Relaxed point defects in CuSi (Immm)

Each is one defect in a periodic cell, named by the atoms that it adds and removes. Nearby atoms may have rearranged, and its site needn't be the most stable one. Unless it was free, the lattice is the bulk crystal's, which may come from another functional.

Ge in place of one Si atom (Cu30GeSi29), relaxed in r2SCAN:
60
Lattice="6.2795 5.4611 6.0421 -6.2795 5.4611 6.0421 -6.2795 -5.4611 6.0421" pbc="T T T"
Cu -3.774 -1.827 3.84
Cu -3.775 1.831 3.841
Cu -1.269 1.841 3.819
Cu 1.277 1.842 3.819
Si -5.019 -3.638 4.849
Si -5.025 0.003 4.845
Si -2.546 0.002 4.819
Si -5.02 3.643 4.849
Si -2.51 3.644 4.842
Si 0.004 3.639 4.835
Si 2.519 3.644 4.842
Si -5.016 -3.633 7.247
Si -7.529 0.002 7.245
Si -5.022 0.002 7.245
Si -2.5 0.002 7.229
Si -5.016 3.638 7.247
Si -2.508 3.646 7.244
Si 0.004 3.644 7.238
Si 2.516 3.646 7.244
Cu -6.275 -1.816 8.244
Cu -3.76 -1.809 8.233
Cu -6.275 1.821 8.243
Cu -3.76 1.814 8.233
Cu -6.275 5.463 8.197
Cu -1.25 5.463 8.234
Cu 1.259 5.463 8.235
Cu -1.256 1.836 8.254
Cu 1.265 1.835 8.254
Cu -3.765 5.464 8.253
Cu 3.774 5.463 8.253
Cu -10.043 0.002 9.895
Cu -7.532 0.002 9.886
Cu -5.019 0.002 9.886
Cu -2.508 0.002 9.894
Cu 0.004 0.003 9.906
Cu -7.549 3.624 9.862
Cu -5.003 3.623 9.861
Cu -2.498 3.635 9.883
Cu 0.004 3.645 9.894
Cu -2.498 7.292 9.883
Cu 0.004 7.282 9.893
Si -8.79 1.822 10.884
Si -6.275 1.827 10.877
Si -3.761 1.821 10.884
Si -1.252 1.823 10.892
Si -3.726 5.463 10.862
Si -1.246 5.464 10.887
Si -1.252 9.104 10.891
Ge -6.276 5.463 10.955
Si -8.787 1.819 13.286
Si -6.275 1.822 13.28
Si -3.763 1.819 13.285
Si -1.255 1.828 13.289
Si -3.771 5.464 13.272
Si -1.255 9.099 13.289
Si -6.275 5.464 13.39
Cu -7.535 3.63 14.295
Cu -5.015 3.631 14.295
Cu -2.511 3.652 14.275
Cu -2.511 7.275 14.275
